LiIn3P2Te2 (P-4m2)

This crystal was modelled from CuIn3P2Te2 (P-4m2; itself a constructed crystal) by replacing Cu by Li.

PBEsol: plane-wave DFT (VASP), gave the structure
HSE06: hybrid DFT (VASP), relaxed for itself
PET-MAD-S 1.6+D3(BJ): machine-learned potential, relaxed for itself
r2SCAN: meta-GGA DFT (VASP), relaxed for itself

Computing times, on virtual CPUs of a shared Intel Xeon server
Method | k-points | One run
PBEsol (VASP) | 6×6×2 | 1.8 min on 1 CPU
r2SCAN (VASP) | 6×6×2 | 2.1 min on 4 CPUs
HSE06 (VASP) | 5×5×2 | 15 min on 16 CPUs
PET-MAD-S 1.6+D3(BJ) | n/a | under 1 s on 1 CPU
One run is the wall time to compute the 8-atom cell from scratch, at fixed geometry with those k-points, plus any analysis of its bands, orbitals and charges, which differs between methods. Semilocal runs correct the energies, forces and stresses of HSE06 (VASP) for a coarse k-mesh, and a single run's time leaves them out.

Spin-orbit coupling is left out of the properties listed below, though the crystal holds Te. The formation energy's elemental references include orthorhombic P. The HSE06 k-mesh is coarse, which can put its gap about 0.1 eV off.

The crystal is tetragonal (P-4m2). Its primitive cell in extended XYZ format, in Å:
8
Lattice="4.2756 0 0 0 4.2756 0 0 0 12.4735" pbc="T T T"
P 0 2.138 4.815
P 2.138 0 7.658
Li 0 0 0
In 0 0 6.237
In 2.138 2.138 3.394
In 2.138 2.138 9.08
Te 0 2.138 10.844
Te 2.138 0 1.629

Li has 4 Te at 2.69 Å.

At 0 K, PBEsol finds no imaginary vibration at the zone centre.

Property | PBEsol | HSE06 | PET-MAD-S 1.6+D3(BJ) | r2SCAN
Band gap (eV) | 0.69 | 1.50 | n/a | 1.13
Formation energy (eV/atom) | −0.371 | −0.528 | −0.558 | −0.560
Volume per atom (Å³) | 28.50 | 28.95 | 28.45 | 29.07
Bulk modulus (GPa) | 41 | n/a | 42 | n/a
Harmonic-mean electron mass (m_e) | 0.088 | n/a | n/a | 0.124
Harmonic-mean hole mass (m_e) | 0.23 | n/a | n/a | 0.31
Shear modulus (GPa) | 16 | n/a | 19 | n/a

In PBEsol the gap is direct; the valence edge is mainly Te p and P p; the conduction edge is mainly In s and P s.